Relaxed surfaces of InAl2N3 (P63mc)

Miller indices refer to the conventional cell with roughly a = 3.2 Å, c = 15.8 Å. A slab's termination, or an adsorbate's site, needn't be the most stable one. Unless it was free, the lattice is the bulk crystal's, which may come from another functional.

A (10-10) slab (16 Al, 8 In and 24 N atoms), relaxed in r2SCAN:
48
Lattice="3.2381 0 0 0 15.928 0 0 0 23.6875" pbc="T T F"
N 1.619 6.883 6.874
In 1.619 0.156 7.116
N 1.619 12.511 7.437
N 1.619 2.173 7.471
Al 1.619 5.249 7.568
Al 1.619 10.768 7.63
In 0 7.808 7.757
N 0 15.047 7.903
Al 0 13.146 8.073
Al 0 2.699 8.222
N 0 10.004 8.162
N 0 4.588 8.253
N 0 7.079 9.845
In 0 0.009 9.917
Al 0 10.712 10.042
N 0 12.609 10.01
N 0 2.177 10.105
Al 0 5.228 10.095
In 1.619 7.95 10.83
N 1.619 10.145 10.879
Al 1.619 13.181 10.872
N 1.619 15.062 10.896
Al 1.619 2.74 10.961
N 1.619 4.645 10.96
Al 1.619 10.704 12.726
N 1.619 12.609 12.728
N 1.619 2.181 12.809
Al 1.619 5.217 12.816
N 1.619 7.098 12.792
In 1.619 15.914 12.857
Al 0 2.748 13.645
N 0 10.141 13.583
Al 0 13.192 13.593
N 0 4.645 13.678
In 0 7.973 13.77
N 0 15.043 13.842
N 0 12.552 15.435
N 0 2.04 15.525
Al 0 10.663 15.465
Al 0 5.182 15.614
N 0 7.083 15.785
In 0 15.772 15.93
Al 1.619 2.804 16.057
Al 1.619 13.213 16.119
N 1.619 10.137 16.217
N 1.619 4.547 16.251
In 1.619 8.12 16.572
N 1.619 14.847 16.813

A (11-20) slab (28 Al, 14 In and 42 N atoms), relaxed in r2SCAN:
84
Lattice="5.6085 0 0 0 15.928 0 0 0 24.0542" pbc="T T F"
N 1.771 6.982 6.847
N 3.837 14.946 6.847
In 3.596 7.947 7.001
In 2.013 15.911 7.001
N 1.91 2.021 7.386
N 3.662 4.546 7.401
N 3.699 9.985 7.386
N 1.946 12.51 7.401
Al 2.033 5.299 7.472
Al 3.575 13.263 7.472
Al 3.521 2.797 7.597
Al 2.087 10.761 7.597
N 4.629 7.068 8.628
In 0.925 7.918 8.569
N 0.98 15.032 8.628
In 4.683 15.882 8.569
Al 0.92 2.698 8.826
N 0.918 4.616 8.835
Al 4.684 5.2 8.803
Al 4.689 10.662 8.826
N 4.69 12.58 8.835
Al 0.925 13.164 8.803
N 4.697 2.123 8.879
N 0.912 10.087 8.879
In 1.864 0.01 10.333
N 1.837 7.087 10.316
In 3.745 7.974 10.333
N 3.772 15.051 10.316
N 3.751 4.644 10.448
Al 1.88 5.211 10.441
N 1.858 12.608 10.448
Al 3.728 13.175 10.441
N 1.88 2.198 10.451
Al 3.743 2.741 10.475
N 3.728 10.162 10.451
Al 1.865 10.705 10.475
N 4.695 2.174 12.027
Al 0.939 2.751 12.027
N 0.933 4.656 12.027
Al 4.676 5.233 12.027
N 4.643 7.109 12.027
In 0.954 7.946 12.027
N 0.913 10.138 12.027
Al 4.669 10.715 12.027
N 4.675 12.62 12.027
Al 0.932 13.197 12.027
N 0.966 15.073 12.027
In 4.655 15.91 12.027
N 1.88 2.198 13.603
Al 3.743 2.741 13.579
N 3.751 4.644 13.606
Al 1.88 5.211 13.614
N 3.728 10.162 13.603
Al 1.865 10.705 13.579
N 1.858 12.608 13.606
Al 3.728 13.175 13.614
In 1.864 0.01 13.722
N 1.837 7.087 13.738
In 3.745 7.974 13.722
N 3.772 15.051 13.738
N 4.697 2.123 15.175
Al 0.92 2.698 15.229
N 0.918 4.616 15.219
N 0.912 10.087 15.175
Al 4.689 10.662 15.229
N 4.69 12.58 15.219
Al 4.684 5.2 15.251
Al 0.925 13.164 15.251
N 4.629 7.068 15.426
N 0.98 15.032 15.426
In 0.925 7.918 15.485
In 4.683 15.882 15.485
Al 3.521 2.797 16.457
Al 2.087 10.761 16.457
Al 2.033 5.299 16.582
Al 3.575 13.263 16.582
N 1.91 2.021 16.668
N 3.662 4.546 16.653
N 3.699 9.985 16.668
N 1.946 12.51 16.653
In 3.596 7.947 17.053
In 2.013 15.911 17.053
N 1.771 6.982 17.207
N 3.837 14.946 17.207

A (21-30) slab (40 Al, 20 In and 60 N atoms), relaxed in r2SCAN:
120
Lattice="8.5671 0 0 0 15.928 0 0 0 24.2325" pbc="T T F"
N 1.876 6.947 6.806
In 2.064 0.012 7.026
N 3.86 14.95 7.265
N 1.893 2.033 7.41
In 3.592 7.937 7.372
N 1.902 12.502 7.418
Al 2.004 5.291 7.506
Al 2.004 10.752 7.627
N 3.625 9.983 7.727
N 3.611 4.543 7.767
Al 3.484 13.255 7.803
Al 3.431 2.799 7.934
N 7.247 6.956 7.94
In 7.373 0.113 8.153
In 0.544 7.84 8.193
N 0.628 15.049 8.314
N 7.4 2.153 8.438
N 7.42 12.536 8.45
Al 0.583 13.163 8.55
Al 0.603 2.68 8.615
N 0.632 4.604 8.631
Al 7.452 5.282 8.553
N 0.605 10.018 8.638
Al 7.485 10.794 8.655
In 4.32 15.888 9.133
N 4.278 7.07 9.176
Al 4.327 5.209 9.336
Al 4.326 10.66 9.322
N 4.329 12.582 9.347
N 4.335 2.127 9.416
In 6.173 7.903 9.458
Al 6.161 13.176 9.633
N 6.186 15.053 9.552
Al 6.156 2.719 9.686
N 6.143 4.621 9.708
N 6.13 10.081 9.696
In 1.226 0.004 10.236
N 1.191 7.081 10.173
N 1.264 2.19 10.412
Al 1.272 5.215 10.404
Al 1.258 10.702 10.42
N 1.242 12.607 10.38
In 3.048 7.962 10.635
N 3.087 15.051 10.647
N 3.069 10.155 10.737
Al 3.056 13.168 10.732
Al 3.073 2.737 10.789
N 3.089 4.642 10.765
In 6.725 0.012 11.411
N 6.716 7.092 11.362
Al 6.717 10.709 11.445
N 6.723 12.611 11.424
N 6.747 2.189 11.452
Al 6.734 5.223 11.458
In 0.033 7.933 11.714
N 8.548 10.135 11.727
Al 8.561 13.191 11.731
N 0.04 15.073 11.742
Al 0.006 2.743 11.759
N 0.005 4.652 11.756
N 3.691 2.171 12.505
Al 3.677 5.227 12.502
N 3.632 7.109 12.49
Al 3.665 10.707 12.474
N 3.666 12.616 12.477
In 3.639 15.897 12.519
Al 5.522 2.745 12.788
N 5.516 4.647 12.809
In 5.514 7.976 12.822
N 5.492 10.153 12.781
Al 5.505 13.187 12.775
N 5.523 15.056 12.871
Al 0.599 10.701 13.443
N 0.603 2.191 13.495
Al 0.615 5.204 13.5
N 0.583 12.606 13.468
N 0.585 7.087 13.586
In 0.624 15.926 13.597
Al 2.414 2.738 13.812
N 2.408 10.154 13.82
Al 2.399 13.179 13.828
N 2.43 4.643 13.853
In 2.446 7.968 13.997
N 2.481 15.045 14.059
N 6.109 2.117 14.537
Al 6.083 10.683 14.547
N 6.096 12.585 14.524
Al 6.078 5.212 14.6
N 6.053 7.089 14.68
N 7.904 10.091 14.816
In 6.066 15.867 14.774
Al 7.913 2.696 14.911
N 7.91 4.618 14.886
Al 7.911 13.173 14.896
In 7.919 7.924 15.099
N 7.961 15.034 15.056
N 3.066 2.054 15.595
Al 4.754 2.83 15.577
Al 3.068 10.644 15.617
N 3.04 12.568 15.602
Al 3.089 5.199 15.683
Al 4.787 13.246 15.68
N 4.819 4.572 15.782
N 4.838 10.117 15.795
N 3.043 7.085 15.918
In 3.128 15.804 16.04
In 4.866 8.077 16.079
Al 0.24 10.763 16.298
N 4.992 14.92 16.293
Al 0.187 5.291 16.429
N 0.047 2.019 16.505
N 0.061 12.507 16.466
Al 1.668 2.788 16.605
Al 1.668 13.255 16.726
N 1.77 4.538 16.814
N 1.779 9.997 16.822
In 0.08 15.901 16.861
N 8.379 6.986 16.967
In 1.607 7.976 17.207
N 1.796 14.911 17.426

A (20-21) slab (32 Al, 16 In and 48 N atoms), relaxed in r2SCAN with the first 38 atoms held:
96
Lattice="3.2381 0 0 1.619 31.9792 0 0 0 26.2041" pbc="T T F"
N 3.238 22.56 11.04
Al 1.619 12.688 11.109
N 1.619 14.545 11.273
Al 3.238 26.197 11.36
N 3.238 28.072 11.525
Al 1.619 18.181 11.593
N 1.619 20.056 11.758
In 3.238 31.393 11.818
N 1.619 1.594 12.01
In 1.619 23.378 12.05
N 1.619 25.558 12.242
Al 1.619 4.591 12.273
N 1.619 6.448 12.437
Al 1.619 28.555 12.506
N 1.619 30.412 12.67
Al 1.619 10.084 12.757
N 1.619 11.959 12.922
Al 3.238 2.069 12.99
N 3.238 3.944 13.155
In 1.619 15.281 13.214
In 3.238 7.265 13.447
N 1.619 17.461 13.406
N 3.238 9.445 13.639
Al 1.619 20.457 13.67
N 1.619 22.315 13.834
Al 3.238 12.442 13.903
N 3.238 14.299 14.066
Al 1.619 25.951 14.154
N 1.619 27.826 14.319
Al 3.238 17.935 14.386
N 3.238 19.811 14.552
In 1.619 31.147 14.611
N 3.238 1.348 14.803
In 3.238 23.132 14.844
N 3.238 25.312 15.036
Al 3.238 4.345 15.067
N 3.238 6.202 15.23
Al 3.238 28.309 15.3
N 1.619 12.278 7.599
In 1.619 15.879 7.584
Al 1.619 10.482 7.729
N 1.619 22.647 8.001
N 1.619 17.879 8.081
N 3.238 9.861 8.265
Al 3.238 12.827 8.311
N 3.238 14.77 8.268
Al 1.619 20.93 8.467
Al 3.238 18.329 8.88
In 3.238 23.448 9
Al 1.619 26.445 8.984
N 1.619 28.199 8.966
In 1.619 31.768 8.997
N 3.238 20.226 9.088
N 3.238 1.791 9.396
N 3.238 6.609 9.471
N 3.238 25.637 9.471
Al 3.238 28.782 9.67
N 3.238 30.682 9.719
Al 3.238 4.889 9.841
Al 3.238 10.309 10.089
Al 1.619 2.252 10.181
N 3.238 12.217 10.218
In 3.238 15.487 10.347
N 1.619 4.131 10.405
In 1.619 7.522 10.4
N 3.238 17.662 10.706
N 1.619 9.656 10.899
Al 3.238 20.705 10.98
Al 3.238 9.735 15.527
N 3.238 30.189 15.575
Al 1.619 1.797 15.673
N 3.238 11.663 15.673
N 1.619 3.654 15.863
N 1.619 9.149 16.211
In 3.238 14.831 16.217
N 3.238 17.068 16.161
In 1.619 7.069 16.402
Al 1.619 12.241 16.395
Al 3.238 20.196 16.501
Al 1.619 17.781 16.773
N 3.238 22.085 16.797
Al 3.238 25.65 16.946
N 1.619 13.882 17.101
N 1.619 19.507 17.098
N 3.238 27.555 17.071
N 1.619 1.009 17.522
Al 1.619 4.084 17.711
In 1.619 23.028 17.691
N 1.619 25.081 17.654
In 3.238 30.732 17.699
Al 1.619 28.163 17.805
Al 3.238 1.71 18.118
N 1.619 5.9 18.205
N 3.238 3.454 18.473
N 1.619 29.775 18.552
In 3.238 5.682 19.572
